Relaxed crystal structures

AuSe6Cl2 (P-1), relaxed in rev-vdW-DF2:
{"group": "P-1", "cell": {"a": 3.978, "b": 7.888, "c": 8.399, "alpha": 68.55, "beta": 97.59, "gamma": 73.49}, "sites": [["Au", "1a", 0, 0, 0], ["Se", "2i", 0.04, 0.5254, 0.7615], ["Se", "2i", 0.2443, 0.6756, 0.3225], ["Se", "2i", 0.1517, 0.1887, 0.5185], ["Cl", "2i", 0.3616, 0.8227, 0.871]]}

AuTe2Cl (Cmcm), relaxed in rev-vdW-DF2:
{"group": "Cmcm", "cell": {"a": 4.029, "b": 12.218, "c": 8.879}, "sites": [["Au", "4a", 0, 0, 0], ["Te", "8f", 0, 0.6331, 0.0863], ["Cl", "4c", 0, 0.324, 0.25]]}

CsAuCl3 (I4/mcm), relaxed in rev-vdW-DF2:
{"group": "I4/mcm", "cell": {"a": 7.599, "c": 10.109}, "sites": [["Cs", "4a", 0, 0, 0.25], ["Au", "4d", 0, 0.5, 0], ["Cl", "4b", 0, 0.5, 0.25], ["Cl", "8h", 0.2181, 0.7181, 0]]}

CsAuCl3 (P4/mbm), relaxed in rev-vdW-DF2:
{"group": "P4/mbm", "cell": {"a": 7.63, "c": 5.038}, "sites": [["Cs", "2b", 0, 0, 0.5], ["Au", "2d", 0, 0.5, 0], ["Cl", "2c", 0, 0.5, 0.5], ["Cl", "4g", 0.217, 0.717, 0]]}

Cs2Au2Cl5 (Cmmm), relaxed in rev-vdW-DF2:
{"group": "Cmmm", "cell": {"a": 10.838, "b": 10.901, "c": 4.95}, "sites": [["Cs", "4f", 0.25, 0.25, 0.5], ["Au", "2a", 0, 0, 0], ["Au", "2b", 0.5, 0, 0], ["Cl", "2d", 0, 0, 0.5], ["Cl", "4g", 0.2171, 0, 0], ["Cl", "4i", 0, 0.2896, 0]]}

CsAuCl3 (P2/m), relaxed in rev-vdW-DF2:
{"group": "P2/m", "cell": {"a": 4.195, "b": 5.019, "c": 7.276, "beta": 101.9}, "sites": [["Au", "1a", 0, 0, 0], ["Cl", "1b", 0, 0.5, 0], ["Cs", "1f", 0, 0.5, 0.5], ["Cl", "2m", 0.3967, 0, 0.2766]]}

Cs2AuCl6 (Cmmm), relaxed in rev-vdW-DF2:
{"group": "Cmmm", "cell": {"a": 11.051, "b": 10.555, "c": 4.98}, "sites": [["Cs", "4f", 0.25, 0.25, 0.5], ["Au", "2a", 0, 0, 0], ["Cl", "2b", 0.5, 0, 0], ["Cl", "2d", 0, 0, 0.5], ["Cl", "4g", 0.2123, 0, 0], ["Cl", "4i", 0, 0.2767, 0]]}

Rb2AuCl6 (Cmmm), relaxed in rev-vdW-DF2:
{"group": "Cmmm", "cell": {"a": 10.938, "b": 10.461, "c": 4.906}, "sites": [["Rb", "4f", 0.25, 0.25, 0.5], ["Au", "2a", 0, 0, 0], ["Cl", "2b", 0.5, 0, 0], ["Cl", "2d", 0, 0, 0.5], ["Cl", "4g", 0.2146, 0, 0], ["Cl", "4i", 0, 0.275, 0]]}

CsAuCl3 (P4/mbm), relaxed in r2SCAN+rVV10:
{"group": "P4/mbm", "cell": {"a": 7.583, "c": 4.999}, "sites": [["Cs", "2b", 0, 0, 0.5], ["Au", "2d", 0, 0.5, 0], ["Cl", "2c", 0, 0.5, 0.5], ["Cl", "4g", 0.2174, 0.7174, 0]]}

Cs2AuCl4 (P-1), relaxed in rev-vdW-DF2:
{"group": "P-1", "cell": {"a": 4.206, "b": 4.948, "c": 11.213, "alpha": 84.54, "beta": 98.18, "gamma": 87.72}, "sites": [["Au", "1a", 0, 0, 0], ["Cl", "1c", 0, 0.5, 0], ["Cl", "1f", 0.5, 0, 0.5], ["Cs", "2i", 0.8905, 0.4238, 0.3155], ["Cl", "2i", 0.3326, 0.9523, 0.187]]}

Cs2Au2Cl5 (P-1), relaxed in rev-vdW-DF2:
{"group": "P-1", "cell": {"a": 4.206, "b": 4.946, "c": 14.28, "alpha": 80.13, "beta": 89.73, "gamma": 89.2}, "sites": [["Au", "1a", 0, 0, 0], ["Cl", "1c", 0, 0.5, 0], ["Au", "1f", 0.5, 0, 0.5], ["Cs", "2i", 0.8097, 0.3771, 0.2533], ["Cl", "2i", 0.2938, 0.9286, 0.1409], ["Cl", "2i", 0.316, 0.8253, 0.3728]]}

Rb2Au2Cl5 (P-1), relaxed in rev-vdW-DF2:
{"group": "P-1", "cell": {"a": 4.867, "b": 5.066, "c": 14.048, "alpha": 72.74, "beta": 77.14, "gamma": 67.82}, "sites": [["Au", "1a", 0, 0, 0], ["Cl", "1c", 0, 0.5, 0], ["Au", "1f", 0.5, 0, 0.5], ["Rb", "2i", 0.808, 0.37, 0.2538], ["Cl", "2i", 0.1962, 0.8108, 0.1521], ["Cl", "2i", 0.407, 0.9259, 0.3595]]}

Cs2Au2Cl5 (I-42m), relaxed in rev-vdW-DF2:
{"group": "I-42m", "cell": {"a": 8.151, "c": 8.158}, "sites": [["Cs", "4c", 0, 0.5, 0], ["Au", "4e", 0, 0, 0.3235], ["Cl", "2a", 0, 0, 0], ["Cl", "8i", 0.2017, 0.2017, 0.3088]]}
